Relaxed surfaces of AcPtAl (P213)

Miller indices refer to the conventional cell with roughly a = 6.8 Å. A slab's termination, or an adsorbate's site, needn't be the most stable one. Unless it was free, the lattice is the bulk crystal's, which may come from another functional.

A (111) slab (12 Ac, 12 Al and 12 Pt atoms), relaxed in RPBE with the first 19 atoms held:
36
Lattice="9.6527 0 0 4.8264 8.3595 0 0 0 26.3851" pbc="T T F"
Ac 8.979 2.401 6.788
Ac 12.737 6.576 6.788
Ac 7.242 7.743 6.788
Pt 11.485 3.858 7.79
Pt 7.251 4.844 7.79
Pt 10.222 8.017 7.79
Al 9.653 5.573 7.878
Ac 4.826 2.787 8.187
Pt 0 0 8.767
Al 7.233 0.396 9.34
Al 1.553 1.897 9.34
Al 5.693 6.066 9.34
Ac 8.126 3.668 10.591
Ac 12.066 5.203 10.591
Ac 8.766 7.848 10.591
Pt 6.543 0.991 11.653
Pt 2.413 2.198 11.653
Pt 5.523 5.171 11.653
Al 4.826 2.787 11.809
Ac 0 0 12.026
Pt 9.653 5.573 12.81
Al 10.592 3.319 13.295
Al 7.231 5.886 13.295
Al 11.135 7.514 13.295
Ac 3.254 0.88 14.546
Ac 7.264 2.378 14.546
Ac 3.961 5.102 14.546
Pt 10.331 2.402 15.578
Pt 6.567 6.571 15.578
Pt 12.059 7.746 15.578
Al 0 0 15.901
Ac 9.653 5.573 15.926
Pt 4.826 2.787 16.682
Al 5.822 0.615 17.117
Al 2.448 3.01 17.117
Al 6.209 4.734 17.117

A (111) slab (12 Ac, 12 Al and 12 Pt atoms), relaxed in RPBE with the first 17 atoms held:
36
Lattice="9.6527 0 0 4.8264 8.3595 0 0 0 26.3851" pbc="T T F"
Al 5.821 0.614 6.768
Al 2.448 3.011 6.768
Al 6.21 4.734 6.768
Pt 4.826 2.787 7.203
Al 0 0 7.979
Ac 9.653 5.573 7.959
Pt 10.327 2.402 8.304
Pt 6.57 6.574 8.304
Pt 12.061 7.743 8.304
Ac 3.255 0.885 9.342
Ac 7.259 2.377 9.342
Ac 3.965 5.098 9.342
Al 10.563 3.312 10.591
Al 7.24 5.916 10.591
Al 11.156 7.492 10.591
Pt 9.653 5.573 11.094
Ac 0 0 11.847
Al 4.826 2.787 12.047
Pt 6.562 0.993 12.241
Pt 2.405 2.18 12.241
Pt 5.512 5.186 12.241
Ac 8.111 3.676 13.267
Ac 12.067 5.186 13.267
Ac 8.781 7.857 13.267
Al 7.238 0.396 14.551
Al 1.55 1.893 14.551
Al 5.691 6.071 14.551
Pt 0 0 15.128
Ac 4.826 2.787 15.679
Al 9.653 5.573 15.987
Pt 11.488 3.86 16.087
Pt 7.252 4.84 16.087
Pt 10.218 8.018 16.087
Ac 8.98 2.408 17.094
Ac 12.73 6.573 17.094
Ac 7.248 7.738 17.094

A (111) slab with H added as an adsorbate (12 Ac, 12 Al, 1 H and 12 Pt atoms), relaxed in RPBE with the first 17 atoms held:
37
Lattice="9.6527 0 0 4.8264 8.3595 0 0 0 26.3851" pbc="T T F"
Al 5.821 0.614 6.768
Al 2.448 3.011 6.768
Al 6.21 4.734 6.768
Pt 4.826 2.787 7.203
Al 0 0 7.979
Ac 9.653 5.573 7.959
Pt 10.327 2.402 8.304
Pt 6.57 6.574 8.304
Pt 12.061 7.743 8.304
Ac 3.255 0.885 9.342
Ac 7.259 2.377 9.342
Ac 3.965 5.098 9.342
Al 10.563 3.312 10.591
Al 7.24 5.916 10.591
Al 11.156 7.492 10.591
Pt 9.653 5.573 11.094
Ac 0 0 11.847
Al 4.83 2.779 12.057
Pt 6.561 0.991 12.235
Pt 2.414 2.175 12.226
Pt 5.513 5.174 12.229
Ac 8.116 3.667 13.285
Ac 12.071 5.173 13.286
Ac 8.787 7.842 13.289
Al 7.224 0.393 14.546
Al 1.585 1.888 14.543
Al 5.698 6.026 14.548
Pt 4.836 8.343 15.026
Ac 4.841 2.766 15.742
Pt 11.515 3.844 16.105
Pt 7.264 4.808 16.103
Al 9.668 5.549 16.085
Pt 10.22 8.002 16.105
Ac 9.07 2.3 17.109
Ac 12.779 6.659 17.11
Ac 7.151 7.695 17.11
H 4.842 8.334 18.382

A (111) slab with H added as an adsorbate (12 Ac, 12 Al, 1 H and 12 Pt atoms), relaxed in RPBE with the first 17 atoms held:
37
Lattice="9.6527 0 0 4.8264 8.3595 0 0 0 26.3851" pbc="T T F"
Al 5.821 0.614 6.768
Al 2.448 3.011 6.768
Al 6.21 4.734 6.768
Pt 4.826 2.787 7.203
Al 0 0 7.979
Ac 9.653 5.573 7.959
Pt 10.327 2.402 8.304
Pt 6.57 6.574 8.304
Pt 12.061 7.743 8.304
Ac 3.255 0.885 9.342
Ac 7.259 2.377 9.342
Ac 3.965 5.098 9.342
Al 10.563 3.312 10.591
Al 7.24 5.916 10.591
Al 11.156 7.492 10.591
Pt 9.653 5.573 11.094
Ac 0 0 11.847
Al 4.829 2.773 12.055
Pt 2.407 2.185 12.234
Pt 5.513 5.174 12.238
Pt 6.55 0.974 12.259
Ac 8.119 3.666 13.266
Ac 12.072 5.198 13.278
Ac 8.79 7.843 13.277
Al 5.7 6.081 14.536
Al 7.228 0.364 14.566
Al 1.571 1.879 14.551
Pt 9.651 0.004 15.127
Ac 4.848 2.791 15.65
Al 9.691 5.593 15.983
Pt 11.515 3.855 16.077
Pt 7.277 4.862 16.06
Pt 10.305 8.048 16.26
Ac 8.972 2.426 17.074
Ac 12.785 6.513 17.109
Ac 7.256 7.746 17.075
H 4.995 0.687 17.549
